Relaxed surfaces of Cs2NIO3 (Pnma)

Miller indices refer to the conventional cell with roughly a = 12.3 Å, b = 9.8 Å, c = 6.3 Å. A slab's termination, or an adsorbate's site, needn't be the most stable one. Unless it was free, the lattice is the bulk crystal's, which may come from another functional.

A (100) slab (8 Cs, 4 I, 4 N and 12 O atoms), relaxed in r2SCAN:
28
Lattice="6.3086 0 0 0 9.7609 0 0 0 27.5679" pbc="T T F"
O 3.534 2.44 8.385
N 4.556 2.44 9.12
Cs 1.986 4.926 9.153
I 5.211 7.321 9.205
Cs 1.986 9.716 9.153
O 5.055 1.35 9.483
O 5.055 3.53 9.483
O 2.077 6.23 11.988
O 2.077 8.411 11.988
I 2.08 2.44 12.132
Cs 5.027 4.912 12.281
Cs 5.027 9.73 12.281
N 1.62 7.321 12.399
O 0.681 7.321 13.24
O 5.627 2.44 14.328
N 4.689 2.44 15.169
Cs 1.282 0.031 15.287
Cs 1.282 4.849 15.287
I 4.229 7.321 15.436
O 4.232 1.35 15.58
O 4.232 3.531 15.58
O 1.253 6.231 18.084
O 1.253 8.41 18.084
Cs 4.323 0.045 18.415
I 1.098 2.44 18.363
Cs 4.323 4.835 18.415
N 1.753 7.321 18.448
O 2.774 7.321 19.183

A (001) slab (16 Cs, 8 I, 8 N and 24 O atoms), relaxed in r2SCAN:
56
Lattice="9.7609 0 0 0 12.3053 0 0 0 27.6694" pbc="T T F"
O 2.44 6.47 8.354
I 7.321 1.581 8.577
Cs 4.946 4.735 8.881
Cs 9.695 4.735 8.881
O 1.351 2.01 8.96
O 3.529 2.01 8.96
N 2.44 7.416 9.175
N 2.44 1.488 9.265
Cs 4.898 10.788 9.435
Cs 9.743 10.788 9.435
I 7.321 7.801 9.523
O 1.35 7.886 9.585
O 3.53 7.886 9.585
O 2.44 0.396 9.919
O 7.321 11.652 11.304
O 6.23 4.38 11.762
O 8.411 4.38 11.762
I 2.44 4.506 11.802
Cs 4.883 1.503 11.943
Cs 9.759 1.503 11.943
N 7.321 4.778 12.229
N 7.321 10.844 12.275
Cs 0.027 7.602 12.505
Cs 4.853 7.602 12.505
O 6.23 10.453 12.744
O 8.412 10.453 12.744
I 2.44 10.649 12.766
O 7.321 5.598 13.186
O 2.44 6.708 14.483
I 7.321 1.656 14.904
O 1.349 1.852 14.925
O 3.531 1.852 14.925
Cs 4.908 4.703 15.164
Cs 9.734 4.703 15.164
N 2.44 1.461 15.394
N 2.44 7.527 15.441
Cs 0.002 10.802 15.726
Cs 4.878 10.802 15.726
I 7.321 7.799 15.867
O 1.35 7.925 15.907
O 3.531 7.925 15.907
O 2.44 0.654 16.366
O 7.321 11.909 17.75
O 6.231 4.42 18.084
O 8.411 4.42 18.084
I 2.44 4.505 18.147
Cs 0.018 1.517 18.235
Cs 4.862 1.517 18.235
N 7.321 10.817 18.404
N 7.321 4.889 18.494
O 6.232 10.295 18.709
O 8.41 10.295 18.709
Cs 0.066 7.57 18.788
Cs 4.815 7.57 18.788
I 2.44 10.724 19.092
O 7.321 5.835 19.316

A (210) slab (24 Cs, 12 I, 12 N and 36 O atoms), relaxed in r2SCAN with the first 32 atoms held:
84
Lattice="6.3086 0 0 0 23.0764 0 0 0 31.8119" pbc="T T F"
I 1.063 6.223 13.212
I 2.092 17.761 13.212
I 5.246 0.339 13.395
I 4.217 11.877 13.395
Cs 1.852 2.517 14.57
Cs 1.302 14.055 14.57
Cs 4.456 8.223 14.67
Cs 5.007 19.761 14.67
O 3.818 5.047 15.077
O 1.085 9.51 15.104
O 5.645 16.585 15.077
O 2.069 21.049 15.104
O 5.224 3.463 15.545
O 4.239 15.002 15.545
N 4.764 4.602 15.783
N 4.698 16.14 15.783
N 1.544 10.217 16.029
N 1.61 21.755 16.029
O 1.085 11.356 16.267
O 2.069 22.894 16.267
O 5.224 5.309 16.708
O 2.49 9.772 16.735
O 4.239 16.847 16.708
O 0.664 21.31 16.735
Cs 1.852 6.596 17.142
Cs 1.302 18.134 17.142
Cs 5.007 0.764 17.241
Cs 4.456 12.303 17.241
I 2.092 2.942 18.417
I 1.063 14.48 18.417
I 5.246 8.596 18.6
I 4.217 20.134 18.6
I 3.785 3.708 8.163
I 5.678 15.247 8.163
Cs 0.657 5.519 9.017
Cs 2.497 17.057 9.017
Cs 4.502 0.325 9.546
Cs 4.961 11.864 9.546
O 5.893 8.449 9.784
O 3.57 19.988 9.784
O 1.232 0.683 9.994
O 1.923 12.221 9.994
O 4.524 6.931 10.525
N 4.947 8.102 10.543
O 4.939 18.469 10.525
N 4.516 19.64 10.543
O 0.497 2.621 10.647
O 2.657 14.159 10.647
N 1.345 1.711 10.71
N 1.81 13.25 10.71
O 4.446 8.957 11.322
O 5.017 20.496 11.322
O 2.322 1.795 11.501
O 0.832 13.333 11.501
Cs 4.355 4.181 11.969
Cs 1.26 9.905 12.026
Cs 5.108 15.72 11.969
Cs 1.894 21.443 12.026
Cs 5.048 4.914 19.786
Cs 1.953 10.638 19.843
Cs 4.415 16.453 19.786
Cs 1.201 22.176 19.843
O 5.476 1.486 20.311
O 3.987 13.024 20.311
O 1.863 5.862 20.49
O 1.291 17.4 20.49
N 4.499 1.57 21.102
N 4.964 13.108 21.102
O 3.651 0.66 21.165
O 5.811 12.198 21.165
N 1.362 6.717 21.269
O 1.784 7.888 21.287
N 1.792 18.255 21.269
O 1.37 19.426 21.287
O 4.386 2.598 21.818
O 5.077 14.136 21.818
O 0.416 6.37 22.028
O 2.739 17.908 22.028
Cs 1.348 2.955 22.266
Cs 1.806 14.494 22.266
Cs 5.652 9.3 22.795
Cs 3.811 20.838 22.795
I 2.523 11.111 23.649
I 0.631 22.649 23.649
